Relaxed structures: Fm-3m Pt(111) on Fm-3m VN(100)

6 cells of Pt(111) on 5 of VN(100), with [10-1] along [011]; the film is strained by +4.2% and +0.2% in the plane and −2.7% along its normal. The learned potential PET-MAD placed the film on the substrate, for up to three pairs of terminations. DFT then relaxed up to 6 Å on each side of the interface, with the rest of the substrate held and the rest of the film rigid, and the same atoms of each slab alone.

The interface (N30Pt36V30), relaxed in r2SCAN+rVV10:
96
Lattice="2.8987 0 0 0 14.4937 0 0 0 38.4" pbc="T T F"
N 0.005 0.003 7.319
N 0.005 2.902 7.319
N 0.005 5.801 7.319
N 0.005 8.699 7.319
N 0.005 11.598 7.319
V 1.45 1.45 7.567
V 1.45 4.349 7.567
V 1.45 7.248 7.567
V 1.45 10.147 7.567
V 1.45 13.045 7.567
V 0.002 2.895 9.369
V 0.002 5.794 9.369
V 0.002 8.693 9.369
V 0.002 11.591 9.369
V 0.002 14.49 9.369
N 1.453 1.447 9.48
N 1.453 4.346 9.48
N 1.453 7.245 9.48
N 1.453 10.143 9.48
N 1.453 13.042 9.48
N 0 0 11.515
V 1.449 1.449 11.515
N 0 2.899 11.515
V 1.449 4.348 11.515
N 0 5.798 11.515
V 1.449 7.247 11.515
N 0 8.696 11.515
V 1.449 10.146 11.515
N 0 11.595 11.515
V 1.449 13.044 11.515
N 1.486 1.444 13.516
N 1.458 4.333 13.527
N 1.433 7.261 13.525
N 1.434 10.151 13.518
V 2.88 11.617 13.535
V 0.044 14.474 13.535
V 0.051 2.871 13.571
V 2.878 5.795 13.558
V 2.873 8.725 13.579
N 1.459 13.044 13.624
N 2.888 0 15.62
V 1.402 1.528 15.579
N 2.879 2.913 15.626
V 1.448 4.352 15.627
N 0.004 5.799 15.607
V 1.468 7.251 15.625
N 0.013 8.68 15.636
V 1.467 10.057 15.586
N 0.004 11.59 15.624
V 1.452 13.044 15.776
N 1.454 1.493 17.516
N 1.459 10.1 17.526
N 1.452 4.287 17.576
N 1.458 7.303 17.579
V 2.896 11.672 17.611
V 0.019 14.422 17.607
V 2.89 5.793 17.651
N 1.456 13.045 17.955
V 0.022 2.859 18.072
V 0.021 8.726 18.082
Pt 0.02 1.017 20.11
Pt 0.018 10.576 20.123
Pt 1.468 13.047 20.094
Pt 1.468 3.373 20.178
Pt 0.009 5.786 20.154
Pt 1.469 8.213 20.193
Pt 1.467 1.746 22.427
Pt 0.018 4.172 22.437
Pt 1.465 6.589 22.425
Pt 0.019 9.007 22.448
Pt 1.467 11.431 22.379
Pt 0.016 13.829 22.354
Pt 1.466 0.093 24.594
Pt 0.017 2.519 24.632
Pt 1.466 4.946 24.63
Pt 0.017 7.363 24.636
Pt 1.468 9.793 24.622
Pt 0.018 12.192 24.606
Pt 0.017 0.892 26.805
Pt 1.467 3.307 26.805
Pt 0.017 5.723 26.805
Pt 1.467 8.139 26.805
Pt 0.017 10.554 26.805
Pt 1.467 12.97 26.805
Pt 1.47 1.674 28.99
Pt 0.02 4.09 28.99
Pt 1.47 6.505 28.99
Pt 0.02 8.921 28.99
Pt 1.47 11.336 28.99
Pt 0.02 13.752 28.99
Pt 1.473 0.042 31.214
Pt 0.024 2.457 31.214
Pt 1.473 4.873 31.214
Pt 0.024 7.288 31.214
Pt 1.473 9.704 31.214
Pt 0.024 12.12 31.214

The strained slab of Fm-3m Pt(111) alone (Pt36), relaxed in r2SCAN+rVV10:
36
Lattice="2.8987 0 0 0 14.4937 0 0 0 25.6" pbc="T T F"
Pt 0.235 0.971 7.321
Pt 1.686 3.386 7.321
Pt 0.237 5.802 7.321
Pt 1.685 8.217 7.321
Pt 0.235 10.633 7.321
Pt 1.684 13.049 7.321
Pt 1.683 1.728 9.546
Pt 0.234 4.144 9.546
Pt 1.684 6.559 9.546
Pt 0.234 8.975 9.546
Pt 1.683 11.391 9.546
Pt 0.233 13.806 9.545
Pt 1.682 0.082 11.716
Pt 0.232 2.497 11.716
Pt 1.682 4.913 11.716
Pt 0.233 7.329 11.716
Pt 1.683 9.745 11.716
Pt 0.233 12.16 11.716
Pt 0.233 0.87 13.893
Pt 1.683 3.285 13.893
Pt 0.233 5.701 13.893
Pt 1.683 8.117 13.893
Pt 0.233 10.532 13.893
Pt 1.683 12.948 13.893
Pt 1.685 1.652 16.078
Pt 0.236 4.067 16.078
Pt 1.685 6.483 16.078
Pt 0.236 8.899 16.078
Pt 1.685 11.314 16.078
Pt 0.236 13.73 16.078
Pt 1.689 0.019 18.302
Pt 0.24 2.435 18.302
Pt 1.689 4.851 18.302
Pt 0.24 7.266 18.302
Pt 1.689 9.682 18.302
Pt 0.24 12.098 18.302
